Relaxed structures from a DFT study of N on C's site at the C core of the basal 90° Shockley partial in SiC (P63mc)

They can include metastable forms and reference structures, such as a clean host or a free molecule. Learned potentials proposed many of the starting structures, and made any amorphous part.

The defect in the dipole's cell (C447NSi448, charge -1), relaxed in r2SCAN:
896
Lattice="19.5527 -20.1928 -1.5565 17.7566 20.1928 1.5522 0 0 12.3107" pbc="T T T"
C 8.891 -5.472 -0.051
Si 8.835 -2.333 -0.101
C 17.578 -17.964 -0.011
Si 19.372 -17.343 -0.005
C 19.455 -15.448 -0.007
Si 15.94 -14.792 -0.01
Si 21.246 -14.827 -0.007
C 15.97 -12.901 -0.011
C 21.284 -12.922 -0.011
Si 14.206 -12.269 -0.012
Si 19.514 -12.288 -0.011
Si 24.856 -12.316 -0.017
C 14.203 -10.394 -0.013
C 19.521 -10.395 -0.012
C 24.867 -10.401 -0.013
Si 12.428 -9.779 -0.014
Si 17.743 -9.763 -0.012
Si 23.086 -9.758 -0.012
Si 28.434 -9.767 -0.016
C 12.409 -7.902 -0.019
C 17.721 -7.871 -0.014
C 23.077 -7.846 -0.012
C 28.442 -7.834 -0.01
Si 8.886 -7.334 -0.03
Si 14.171 -7.272 -0.015
Si 19.491 -7.24 -0.013
Si 24.859 -7.201 -0.01
Si 30.235 -7.209 -0.018
C 14.127 -5.398 -0.015
C 19.437 -5.35 -0.013
C 24.83 -5.287 -0.006
C 30.26 -5.29 -0.021
Si 5.409 -4.807 -0.009
Si 10.626 -4.834 -0.032
Si 15.872 -4.74 -0.015
Si 21.202 -4.706 -0.014
Si 32.081 -4.691 -0.011
Si 26.62 -4.62 0.029
N 10.602 -2.99 -0.034
C 5.494 -2.925 0
C 15.768 -2.852 -0.013
C 21.089 -2.811 -0.017
C 32.162 -2.784 -0.015
Si 3.792 -2.234 0.023
Si 13.979 -2.23 -0.022
Si 19.268 -2.196 -0.014
Si 24.644 -2.116 0.008
Si 30.375 -2.108 -0.029
C 13.785 -0.357 0.009
C 19.067 -0.312 -0.012
C 36.007 -0.304 -0.002
C 26.566 -2.685 0.089
C 4.046 -0.349 0.082
Si 5.967 0.216 0.135
Si 27.173 0.539 0.368
Si 9.297 0.193 1.292
C 8.066 -3.077 1.432
Si 25.083 0.535 1.399
C 20.229 -17.98 1.538
C 22.12 -15.467 1.534
C 16.806 -15.43 1.528
Si 23.924 -14.858 1.527
Si 18.586 -14.807 1.529
C 13.326 -12.877 1.528
C 18.623 -12.91 1.528
C 23.955 -12.942 1.524
Si 16.857 -12.278 1.527
Si 22.181 -12.298 1.527
C 11.549 -10.403 1.525
C 16.859 -10.394 1.525
C 22.192 -10.395 1.527
C 27.541 -10.412 1.523
Si 9.773 -9.799 1.525
Si 15.084 -9.77 1.525
Si 20.41 -9.762 1.527
Si 25.762 -9.759 1.525
C 9.763 -7.933 1.515
C 15.062 -7.887 1.522
C 20.392 -7.862 1.526
C 25.763 -7.834 1.528
Si 11.52 -7.3 1.517
Si 16.824 -7.252 1.524
Si 22.168 -7.227 1.527
Si 27.55 -7.191 1.533
C 6.247 -5.467 1.529
C 11.49 -5.419 1.509
C 16.771 -5.368 1.524
C 22.12 -5.331 1.527
C 27.557 -5.269 1.545
Si 8.018 -4.894 1.494
Si 13.236 -4.77 1.516
Si 18.526 -4.723 1.524
Si 23.893 -4.677 1.53
Si 29.385 -4.658 1.532
C 13.131 -2.885 1.507
C 18.412 -2.831 1.524
C 23.779 -2.782 1.532
C 29.455 -2.759 1.532
Si 11.367 -2.274 1.516
Si 16.606 -2.21 1.525
Si 21.942 -2.175 1.526
Si 33.116 -2.173 1.528
C 11.119 -0.421 1.541
C 16.4 -0.328 1.543
C 21.701 -0.292 1.523
C 33.358 -0.28 1.502
Si 19.901 0.329 1.53
Si 35.16 0.337 1.527
Si 29.926 0.396 1.524
C 8.96 2.1 1.461
C 14.387 2.178 1.536
C 19.732 2.221 1.532
C 24.915 2.387 1.547
Si 10.747 2.742 1.508
Si 16.155 2.819 1.533
Si 21.473 2.866 1.533
Si 31.859 2.896 1.544
C 5.251 4.689 1.543
C 10.69 4.653 1.527
C 16.071 4.712 1.535
C 21.401 4.75 1.541
C 31.921 4.783 1.544
Si 7.062 5.296 1.514
Si 12.469 5.307 1.531
Si 17.839 5.354 1.537
Si 23.15 5.405 1.549
Si 28.428 5.462 1.548
C 7.079 7.224 1.529
C 12.446 7.222 1.537
C 17.8 7.25 1.54
C 23.121 7.284 1.547
C 28.427 7.327 1.543
Si 10.655 7.846 1.534
Si 16.013 7.867 1.539
Si 21.343 7.887 1.543
Si 26.652 7.921 1.548
C 10.659 9.768 1.54
C 16.007 9.763 1.543
C 21.329 9.764 1.543
C 26.645 9.782 1.54
Si 14.229 10.399 1.542
Si 19.558 10.396 1.544
Si 24.87 10.391 1.542
C 14.251 12.307 1.546
C 19.571 12.286 1.547
C 24.87 12.261 1.54
Si 16.04 12.928 1.547
Si 21.346 12.901 1.546
C 2.885 -2.873 1.552
Si 6.375 -2.36 1.555
Si 27.662 -2.093 1.606
C 1.338 -0.318 1.558
Si 3.152 0.297 1.575
Si 14.567 0.285 1.553
C 3.353 2.19 1.56
C 30.084 2.29 1.558
Si 5.189 2.781 1.554
Si 26.665 2.993 1.6
C 26.668 4.849 1.572
C 16.094 14.823 1.551
C 21.388 14.781 1.551
Si 17.891 15.45 1.554
C 18.002 17.345 1.561
Si 16.255 17.994 1.556
C 28.156 -0.239 1.736
C 6.717 -0.534 1.822
C 8.251 -0.538 2.603
C 8.877 -5.494 3.043
C 10.562 -2.936 3.038
Si 8.788 -2.354 2.952
Si 24.686 -2.12 3.04
C 24.418 -0.237 2.995
C 30.819 -0.248 3.014
Si 22.563 0.36 3.041
Si 7.943 2.715 2.995
C 7.954 4.641 3.039
C 17.572 -17.963 3.068
Si 19.366 -17.341 3.073
C 19.452 -15.447 3.07
Si 15.951 -14.779 3.068
Si 21.243 -14.824 3.07
C 15.976 -12.893 3.067
C 21.282 -12.92 3.067
Si 14.208 -12.271 3.068
Si 19.512 -12.287 3.067
Si 24.857 -12.316 3.061
C 14.204 -10.396 3.065
C 19.52 -10.395 3.066
C 24.868 -10.401 3.064
Si 12.429 -9.783 3.061
Si 17.742 -9.764 3.065
Si 23.086 -9.759 3.065
Si 28.433 -9.765 3.065
C 12.411 -7.909 3.051
C 17.719 -7.871 3.064
C 23.077 -7.846 3.066
C 28.442 -7.833 3.073
Si 8.881 -7.345 3.058
Si 14.17 -7.273 3.057
Si 19.489 -7.24 3.064
Si 24.86 -7.202 3.067
Si 30.235 -7.209 3.075
C 14.125 -5.397 3.053
C 19.435 -5.351 3.064
C 24.833 -5.291 3.066
C 30.262 -5.29 3.083
Si 5.404 -4.82 3.08
Si 10.606 -4.823 3.054
Si 15.869 -4.74 3.059
Si 21.2 -4.708 3.065
Si 32.087 -4.698 3.075
Si 26.623 -4.623 3.074
C 5.488 -2.947 3.096
C 15.758 -2.849 3.058
C 21.082 -2.816 3.063
C 32.181 -2.803 3.079
C 26.574 -2.689 3.076
Si 3.781 -2.248 3.094
Si 13.962 -2.239 3.062
Si 19.264 -2.197 3.063
Si 30.413 -2.112 3.07
C 3.957 -0.352 3.127
C 13.7 -0.364 3.113
C 19.056 -0.314 3.06
C 35.995 -0.302 3.078
Si 11.81 0.212 3.141
Si 0.501 0.32 3.098
Si 17.254 0.312 3.067
Si 32.562 0.362 3.052
C 6.065 2.126 3.088
C 11.665 2.113 3.074
C 17.078 2.205 3.068
C 22.361 2.247 3.074
C 32.71 2.257 3.077
C 27.529 2.379 3.146
Si 2.49 2.827 3.099
Si 13.454 2.776 3.075
Si 18.83 2.843 3.069
Si 24.075 2.931 3.097
Si 34.485 2.872 3.078
Si 29.279 3.002 3.092
C 13.379 4.678 3.073
C 18.746 4.731 3.075
C 24.035 4.802 3.098
C 29.302 4.854 3.082
Si 9.761 5.271 3.062
Si 15.158 5.331 3.075
Si 20.503 5.374 3.078
Si 25.786 5.448 3.106
Si 31.072 5.441 3.082
C 9.76 7.204 3.073
C 15.124 7.237 3.078
C 20.466 7.262 3.081
C 25.772 7.314 3.091
Si 7.98 7.856 3.071
Si 13.333 7.855 3.077
Si 18.684 7.877 3.079
Si 23.996 7.906 3.085
Si 29.311 7.925 3.082
C 13.333 9.765 3.081
C 18.673 9.764 3.082
C 23.985 9.772 3.08
Si 11.553 10.415 3.08
Si 16.898 10.398 3.082
Si 22.21 10.39 3.082
C 11.568 12.341 3.084
C 16.918 12.296 3.085
C 22.214 12.267 3.084
Si 13.366 12.949 3.084
Si 18.699 12.918 3.087
Si 23.985 12.866 3.081
C 18.751 14.806 3.091
C 13.41 14.85 3.086
Si 20.538 15.428 3.092
Si 15.221 15.466 3.089
C 15.326 17.365 3.091
Si 18.91 17.979 3.101
Si 5.753 0.233 3.187
Si 27.878 0.566 3.441
Si 8.315 0.206 4.358
C 8.05 -3.016 4.533
Si 29.97 0.542 4.472
C 8.792 2.077 4.529
C 20.225 -17.977 4.611
Si 22.035 -17.359 4.618
C 22.118 -15.463 4.608
C 16.804 -15.432 4.607
Si 23.921 -14.851 4.604
Si 18.585 -14.809 4.61
C 13.324 -12.885 4.607
C 18.623 -12.911 4.607
C 23.953 -12.938 4.6
Si 16.857 -12.278 4.607
Si 22.18 -12.297 4.605
C 11.552 -10.405 4.602
C 16.859 -10.394 4.605
C 22.191 -10.395 4.605
C 27.54 -10.413 4.601
Si 9.774 -9.807 4.603
Si 15.083 -9.768 4.603
Si 20.41 -9.761 4.604
Si 25.762 -9.758 4.604
C 9.766 -7.948 4.593
C 15.059 -7.884 4.599
C 20.393 -7.86 4.603
C 25.761 -7.832 4.607
Si 11.525 -7.316 4.59
Si 16.822 -7.251 4.601
Si 22.171 -7.224 4.604
Si 27.545 -7.182 4.612
C 6.253 -5.468 4.61
C 11.504 -5.454 4.579
C 16.769 -5.367 4.599
C 22.127 -5.326 4.603
C 27.535 -5.246 4.624
Si 8.016 -4.871 4.576
Si 13.243 -4.79 4.597
Si 18.524 -4.724 4.601
Si 23.905 -4.67 4.603
Si 29.339 -4.607 4.608
C 2.884 -2.868 4.633
C 13.176 -2.913 4.597
C 18.41 -2.833 4.6
C 23.813 -2.767 4.594
C 29.337 -2.631 4.605
Si 11.407 -2.358 4.617
Si 6.369 -2.299 4.636
Si 16.607 -2.213 4.599
Si 21.954 -2.173 4.595
Si 33.126 -2.174 4.61
C 1.348 -0.318 4.648
C 16.417 -0.329 4.602
C 21.706 -0.293 4.569
C 33.356 -0.281 4.607
Si 14.602 0.287 4.611
Si 19.906 0.328 4.586
Si 35.155 0.338 4.619
Si 25.124 0.387 4.596
C 3.363 2.188 4.645
C 14.407 2.18 4.604
C 19.73 2.221 4.605
C 24.962 2.286 4.629
C 30.142 2.393 4.621
Si 10.685 2.673 4.595
Si 5.203 2.778 4.643
Si 16.168 2.823 4.607
Si 21.468 2.866 4.61
Si 31.893 2.939 4.618
C 10.657 4.614 4.606
C 5.256 4.686 4.625
C 16.077 4.714 4.612
C 21.399 4.752 4.617
C 26.666 4.836 4.648
C 31.941 4.812 4.619
Si 7.066 5.289 4.597
Si 12.454 5.29 4.609
Si 17.843 5.356 4.614
Si 23.144 5.418 4.625
Si 28.428 5.451 4.631
C 7.081 7.22 4.609
C 12.437 7.213 4.614
C 17.802 7.251 4.618
C 23.118 7.292 4.623
C 28.428 7.32 4.623
Si 10.653 7.849 4.612
Si 16.015 7.868 4.616
Si 21.341 7.89 4.621
Si 26.653 7.918 4.626
C 10.658 9.77 4.618
C 16.008 9.764 4.619
C 21.328 9.766 4.621
C 26.645 9.778 4.617
Si 14.23 10.402 4.619
Si 19.557 10.396 4.621
Si 24.868 10.385 4.621
C 14.25 12.31 4.623
C 19.569 12.285 4.625
C 24.865 12.252 4.619
Si 16.039 12.929 4.624
Si 21.344 12.897 4.625
C 16.093 14.824 4.628
C 21.384 14.775 4.63
Si 17.89 15.451 4.631
C 17.999 17.348 4.638
Si 16.251 17.995 4.633
Si 27.382 -2.065 4.672
C 6.565 -0.405 4.74
Si 3.17 0.296 4.68
Si 26.672 2.975 4.674
C 11.016 -0.534 4.812
C 26.898 -0.232 4.797
C 9.476 -0.558 5.552
Si 8.971 -2.383 5.998
C 17.577 -17.964 6.144
C 19.454 -15.448 6.149
Si 15.94 -14.792 6.146
Si 21.245 -14.825 6.149
C 15.971 -12.902 6.145
C 21.284 -12.921 6.145
Si 14.207 -12.27 6.144
Si 19.513 -12.287 6.145
Si 24.856 -12.316 6.14
C 14.205 -10.397 6.142
C 19.52 -10.394 6.143
C 24.867 -10.401 6.142
Si 12.429 -9.784 6.142
Si 17.742 -9.762 6.143
Si 23.086 -9.758 6.143
Si 28.434 -9.766 6.14
C 12.411 -7.911 6.136
C 17.719 -7.87 6.14
C 23.077 -7.846 6.144
C 28.442 -7.834 6.146
Si 8.882 -7.353 6.128
Si 14.169 -7.275 6.14
Si 19.49 -7.24 6.142
Si 24.859 -7.201 6.145
Si 30.235 -7.209 6.138
C 8.889 -5.508 6.106
C 14.128 -5.401 6.139
C 19.437 -5.35 6.14
C 24.83 -5.287 6.149
C 30.26 -5.29 6.134
Si 10.641 -4.883 6.138
Si 5.404 -4.812 6.147
Si 15.873 -4.743 6.14
Si 21.202 -4.707 6.14
Si 32.081 -4.691 6.144
C 10.653 -3.057 6.142
C 15.776 -2.855 6.141
C 21.09 -2.812 6.136
C 32.161 -2.784 6.14
Si 13.99 -2.247 6.143
Si 19.27 -2.197 6.137
Si 30.375 -2.108 6.126
C 19.078 -0.312 6.133
C 24.239 -0.262 6.099
C 30.64 -0.215 6.079
Si 17.269 0.312 6.138
Si 22.496 0.35 6.122
Si 32.495 0.372 6.125
C 11.7 2.12 6.127
C 17.082 2.205 6.144
C 22.351 2.246 6.145
Si 7.959 2.714 6.115
Si 13.475 2.792 6.138
Si 18.834 2.842 6.147
C 7.96 4.641 6.136
C 13.388 4.688 6.146
Si 9.763 5.275 6.144
Si 15.164 5.337 6.15
Si 7.98 7.856 6.15
Si 19.37 -17.342 6.151
Si 26.62 -4.62 6.184
C 5.482 -2.93 6.158
C 26.566 -2.685 6.244
Si 3.784 -2.238 6.18
Si 24.645 -2.116 6.163
C 13.805 -0.363 6.15
C 4.036 -0.347 6.241
C 36.001 -0.303 6.151
Si 12.001 0.225 6.192
Si 0.488 0.323 6.171
C 6.096 2.14 6.202
C 32.698 2.258 6.156
C 27.517 2.356 6.225
Si 24.069 2.935 6.151
Si 29.27 2.95 6.175
Si 34.481 2.869 6.16
C 18.748 4.73 6.153
C 24.032 4.804 6.157
C 29.295 4.823 6.168
Si 20.505 5.373 6.156
Si 25.785 5.445 6.18
Si 31.065 5.429 6.16
C 9.761 7.207 6.15
C 15.127 7.24 6.154
C 20.467 7.262 6.159
C 25.772 7.312 6.167
Si 13.335 7.856 6.152
Si 18.685 7.878 6.158
Si 23.995 7.904 6.163
Si 29.313 7.925 6.159
C 13.335 9.763 6.156
C 18.673 9.764 6.16
C 23.984 9.769 6.16
Si 11.555 10.41 6.158
Si 16.898 10.398 6.159
Si 22.211 10.389 6.161
C 11.574 12.33 6.162
C 16.917 12.297 6.163
C 22.215 12.267 6.162
Si 13.368 12.946 6.164
Si 18.698 12.918 6.164
Si 23.989 12.864 6.16
C 13.416 14.846 6.168
C 18.75 14.807 6.169
Si 20.536 15.43 6.171
Si 15.223 15.465 6.168
C 15.331 17.363 6.172
Si 18.909 17.98 6.182
Si 5.921 0.242 6.316
Si 27.173 0.538 6.524
Si 9.433 0.195 7.406
C 8.07 -3.03 7.542
Si 8.026 -4.873 7.625
Si 25.083 0.535 7.555
C 8.982 2.087 7.589
C 20.229 -17.98 7.693
C 22.12 -15.467 7.691
C 16.806 -15.43 7.684
Si 23.923 -14.857 7.686
Si 18.586 -14.807 7.686
C 13.327 -12.878 7.683
C 18.623 -12.911 7.684
C 23.954 -12.942 7.681
Si 16.858 -12.278 7.682
Si 22.181 -12.298 7.684
C 11.551 -10.404 7.683
C 16.859 -10.395 7.681
C 22.192 -10.395 7.682
C 27.541 -10.413 7.679
Si 9.773 -9.804 7.682
Si 15.084 -9.77 7.681
Si 20.41 -9.762 7.682
Si 25.762 -9.759 7.681
C 9.765 -7.941 7.673
C 15.061 -7.888 7.679
C 20.391 -7.862 7.681
C 25.763 -7.834 7.684
Si 11.527 -7.317 7.682
Si 16.823 -7.252 7.68
Si 22.168 -7.227 7.682
Si 27.55 -7.191 7.689
C 6.254 -5.459 7.681
C 11.509 -5.461 7.685
C 16.773 -5.369 7.679
C 22.12 -5.332 7.682
C 27.557 -5.269 7.7
Si 13.241 -4.778 7.679
Si 18.528 -4.725 7.679
Si 23.893 -4.677 7.685
Si 29.385 -4.657 7.687
C 2.879 -2.875 7.706
C 13.173 -2.894 7.684
C 18.419 -2.834 7.678
C 23.779 -2.782 7.686
C 29.455 -2.759 7.688
Si 6.373 -2.354 7.7
Si 11.403 -2.3 7.675
Si 16.618 -2.212 7.681
Si 21.941 -2.175 7.681
Si 33.115 -2.173 7.684
C 11.203 -0.422 7.714
C 1.324 -0.317 7.708
C 16.442 -0.329 7.675
C 21.701 -0.293 7.678
C 33.356 -0.28 7.657
Si 3.129 0.303 7.727
Si 14.635 0.289 7.687
Si 19.902 0.328 7.683
Si 35.158 0.337 7.682
Si 29.926 0.396 7.679
C 3.346 2.196 7.713
C 14.406 2.183 7.679
C 19.732 2.221 7.687
C 30.084 2.29 7.713
C 24.914 2.387 7.703
Si 10.772 2.749 7.668
Si 5.182 2.798 7.712
Si 16.166 2.825 7.684
Si 21.473 2.865 7.689
Si 31.859 2.896 7.7
C 5.248 4.699 7.698
C 10.694 4.657 7.68
C 16.078 4.716 7.689
C 21.401 4.75 7.696
C 26.668 4.849 7.728
C 31.922 4.783 7.699
Si 7.062 5.296 7.676
Si 12.474 5.312 7.688
Si 17.844 5.356 7.692
Si 23.15 5.404 7.704
Si 28.428 5.462 7.703
C 7.08 7.224 7.687
C 12.447 7.225 7.692
C 17.803 7.252 7.696
C 23.121 7.283 7.703
C 28.429 7.327 7.698
Si 10.656 7.847 7.692
Si 16.015 7.869 7.695
Si 21.343 7.887 7.699
Si 26.652 7.918 7.704
C 10.659 9.769 7.696
C 16.008 9.764 7.698
C 21.329 9.764 7.699
C 26.645 9.777 7.697
Si 14.229 10.399 7.698
Si 19.558 10.396 7.699
Si 24.867 10.383 7.698
C 24.865 12.248 7.697
C 14.251 12.307 7.702
C 19.57 12.285 7.702
Si 16.039 12.928 7.703
Si 21.345 12.898 7.702
C 16.093 14.822 7.707
C 21.385 14.778 7.706
Si 17.889 15.449 7.709
C 17.998 17.344 7.716
Si 16.252 17.994 7.711
Si 27.662 -2.093 7.761
Si 26.665 2.993 7.755
C 6.749 -0.523 7.929
C 28.156 -0.239 7.892
C 8.297 -0.533 8.672
Si 8.811 -2.344 9.086
C 17.573 -17.963 9.224
Si 19.367 -17.342 9.229
C 19.452 -15.447 9.226
Si 15.951 -14.779 9.224
Si 21.244 -14.825 9.227
C 15.977 -12.893 9.223
C 21.282 -12.921 9.223
Si 14.209 -12.271 9.224
Si 19.513 -12.288 9.223
Si 24.859 -12.319 9.217
C 14.205 -10.397 9.222
C 19.52 -10.395 9.222
C 24.868 -10.403 9.22
Si 12.43 -9.783 9.223
Si 17.742 -9.764 9.221
Si 23.087 -9.759 9.221
Si 28.434 -9.766 9.22
C 12.414 -7.911 9.222
C 17.719 -7.872 9.22
C 23.077 -7.847 9.221
C 28.442 -7.834 9.229
Si 8.88 -7.334 9.205
Si 14.172 -7.274 9.217
Si 19.489 -7.241 9.22
Si 24.86 -7.202 9.222
Si 30.235 -7.209 9.23
C 8.876 -5.478 9.185
C 14.132 -5.401 9.215
C 19.436 -5.352 9.22
C 24.833 -5.291 9.222
C 30.262 -5.29 9.239
Si 5.405 -4.815 9.228
Si 10.612 -4.817 9.199
Si 15.875 -4.741 9.219
Si 21.2 -4.708 9.22
Si 32.087 -4.698 9.23
Si 26.623 -4.623 9.229
C 5.489 -2.944 9.239
C 10.569 -2.941 9.206
C 15.777 -2.854 9.222
C 21.084 -2.816 9.219
C 32.181 -2.803 9.235
C 26.574 -2.689 9.232
Si 3.78 -2.245 9.242
Si 13.989 -2.23 9.224
Si 19.267 -2.198 9.22
Si 24.685 -2.12 9.196
Si 30.413 -2.112 9.225
C 13.822 -0.352 9.209
C 19.059 -0.315 9.217
C 35.993 -0.302 9.234
C 24.416 -0.237 9.152
C 30.819 -0.248 9.17
Si 17.259 0.311 9.223
Si 22.559 0.36 9.198
Si 32.562 0.362 9.209
C 6.064 2.132 9.227
C 11.701 2.123 9.212
C 17.078 2.205 9.224
C 22.359 2.247 9.231
C 32.71 2.257 9.233
Si 7.953 2.684 9.153
Si 13.469 2.785 9.224
Si 18.83 2.843 9.225
Si 34.486 2.872 9.234
Si 29.279 3.001 9.248
C 7.96 4.624 9.192
C 13.39 4.686 9.225
C 18.747 4.731 9.23
C 29.302 4.854 9.238
Si 9.764 5.264 9.22
Si 15.163 5.336 9.23
Si 20.504 5.374 9.234
Si 31.072 5.44 9.238
C 9.76 7.201 9.228
C 15.127 7.24 9.233
C 20.466 7.262 9.237
C 25.772 7.313 9.247
Si 7.981 7.854 9.227
Si 13.335 7.855 9.234
Si 18.685 7.878 9.235
Si 23.995 7.905 9.242
Si 29.312 7.925 9.238
C 13.333 9.765 9.237
C 18.673 9.765 9.238
C 23.984 9.77 9.238
Si 11.554 10.414 9.236
Si 16.898 10.398 9.238
Si 22.211 10.391 9.238
C 11.568 12.341 9.24
C 16.917 12.296 9.241
C 22.216 12.269 9.24
Si 13.366 12.949 9.239
Si 18.698 12.917 9.242
Si 23.989 12.87 9.235
C 18.749 14.806 9.247
C 13.41 14.85 9.241
Si 20.535 15.427 9.247
Si 15.22 15.466 9.245
C 15.325 17.365 9.247
C 3.94 -0.351 9.255
Si 5.736 0.244 9.291
Si 11.965 0.216 9.268
Si 0.498 0.32 9.255
C 27.529 2.379 9.302
Si 2.489 2.827 9.256
Si 24.074 2.93 9.253
C 24.034 4.802 9.254
Si 25.785 5.447 9.262
Si 18.905 17.979 9.256
Si 27.877 0.566 9.597
Si 8.333 0.161 10.565
Si 29.97 0.542 10.627
C 9.765 -7.934 10.746
C 11.497 -5.419 10.747
Si 8.012 -4.853 10.716
C 8.059 -3.005 10.675
Si 11.404 -2.251 10.717
C 11.283 -0.481 10.75
C 21.701 -0.293 10.728
Si 19.899 0.328 10.748
C 8.806 2.047 10.688
Si 10.692 2.638 10.738
C 20.229 -17.979 10.767
C 22.12 -15.467 10.764
C 16.804 -15.432 10.763
Si 23.924 -14.858 10.758
Si 18.585 -14.809 10.765
C 13.323 -12.884 10.762
C 18.623 -12.911 10.763
C 23.955 -12.943 10.756
Si 16.858 -12.278 10.762
Si 22.181 -12.299 10.76
C 11.549 -10.403 10.76
C 16.859 -10.394 10.761
C 22.192 -10.396 10.76
C 27.54 -10.415 10.755
Si 9.773 -9.799 10.757
Si 15.084 -9.768 10.759
Si 20.411 -9.761 10.76
Si 25.763 -9.759 10.759
C 15.061 -7.885 10.758
C 20.394 -7.86 10.759
C 25.762 -7.833 10.762
Si 11.522 -7.299 10.752
Si 16.824 -7.252 10.758
Si 22.171 -7.224 10.76
Si 27.545 -7.182 10.767
C 6.254 -5.461 10.761
C 16.772 -5.369 10.758
C 22.127 -5.326 10.759
C 27.535 -5.246 10.779
Si 13.249 -4.776 10.752
Si 18.527 -4.724 10.759
Si 23.905 -4.67 10.759
Si 29.339 -4.607 10.764
C 2.889 -2.866 10.787
C 13.156 -2.914 10.761
C 18.415 -2.833 10.759
C 23.813 -2.767 10.75
C 29.337 -2.631 10.76
Si 6.365 -2.279 10.772
Si 16.614 -2.212 10.761
Si 21.953 -2.173 10.752
Si 33.127 -2.174 10.766
Si 27.382 -2.065 10.827
C 6.501 -0.398 10.801
C 1.352 -0.318 10.801
C 16.425 -0.329 10.766
C 33.358 -0.281 10.764
Si 3.181 0.291 10.83
Si 14.607 0.284 10.767
Si 35.157 0.338 10.776
Si 25.123 0.387 10.751
C 3.368 2.184 10.797
C 14.405 2.181 10.763
C 19.726 2.22 10.763
C 24.962 2.286 10.784
C 30.142 2.393 10.776
Si 5.211 2.766 10.796
Si 16.164 2.822 10.764
Si 21.466 2.865 10.767
Si 31.893 2.939 10.774
Si 26.671 2.975 10.829
C 10.66 4.601 10.756
C 5.258 4.679 10.779
C 16.078 4.714 10.767
C 21.398 4.751 10.773
C 26.666 4.836 10.804
C 31.941 4.812 10.775
Si 7.07 5.278 10.751
Si 12.453 5.283 10.763
Si 17.843 5.355 10.77
Si 23.143 5.418 10.781
Si 28.428 5.451 10.787
C 7.082 7.214 10.762
C 12.438 7.21 10.769
C 17.803 7.251 10.773
C 23.117 7.292 10.78
C 28.428 7.32 10.779
Si 10.654 7.846 10.767
Si 16.016 7.869 10.773
Si 21.341 7.891 10.777
Si 26.653 7.919 10.783
C 10.659 9.769 10.773
C 16.008 9.765 10.776
C 21.328 9.767 10.777
C 26.645 9.779 10.775
Si 14.23 10.401 10.775
Si 19.557 10.396 10.777
Si 24.868 10.388 10.775
C 14.25 12.31 10.778
C 19.57 12.285 10.78
C 24.866 12.256 10.773
Si 16.039 12.929 10.78
Si 21.345 12.899 10.78
C 16.093 14.824 10.783
C 21.385 14.777 10.783
Si 17.89 15.451 10.786
C 17.999 17.348 10.794
Si 16.25 17.995 10.789
C 26.897 -0.232 10.952
C 8.834 -0.591 12.095
C 30.64 -0.215 12.234
C 24.238 -0.261 12.255
Si 11.935 0.218 12.27
Si 0.498 0.321 12.328
Si 17.249 0.311 12.308
Si 22.495 0.351 12.278
Si 32.495 0.372 12.281
C 11.686 2.12 12.287
C 17.075 2.204 12.306
C 22.351 2.246 12.301
C 32.698 2.259 12.312
Si 7.963 2.695 12.269
Si 2.489 2.828 12.329
Si 13.459 2.782 12.294
Si 18.829 2.84 12.305
Si 24.069 2.935 12.306
Si 29.27 2.95 12.33
Si 34.482 2.869 12.316
C 7.963 4.632 12.289
C 13.385 4.683 12.303
C 18.746 4.729 12.309
C 24.032 4.804 12.312
C 29.295 4.823 12.324
Si 9.764 5.265 12.293
Si 15.16 5.333 12.304
Si 20.503 5.372 12.312
Si 25.785 5.445 12.335
Si 31.065 5.429 12.315
C 9.761 7.202 12.304
C 15.126 7.238 12.309
C 20.466 7.261 12.315
C 25.772 7.313 12.323
Si 7.981 7.853 12.303
Si 13.334 7.853 12.307
Si 18.684 7.877 12.313
Si 23.995 7.906 12.319
Si 29.311 7.927 12.315
C 13.334 9.762 12.312
C 18.673 9.764 12.315
C 23.985 9.773 12.316
Si 11.556 10.409 12.313
Si 16.898 10.398 12.315
Si 22.211 10.392 12.316
C 11.574 12.329 12.317
C 16.918 12.297 12.318
C 22.217 12.27 12.318
Si 13.368 12.946 12.319
Si 18.699 12.919 12.319
Si 23.99 12.871 12.313
C 13.416 14.846 12.323
C 18.752 14.808 12.324
Si 20.539 15.432 12.326
Si 15.224 15.465 12.324
C 15.332 17.363 12.328
Si 18.913 17.98 12.337
C 6.107 2.125 12.353
C 27.518 2.356 12.38
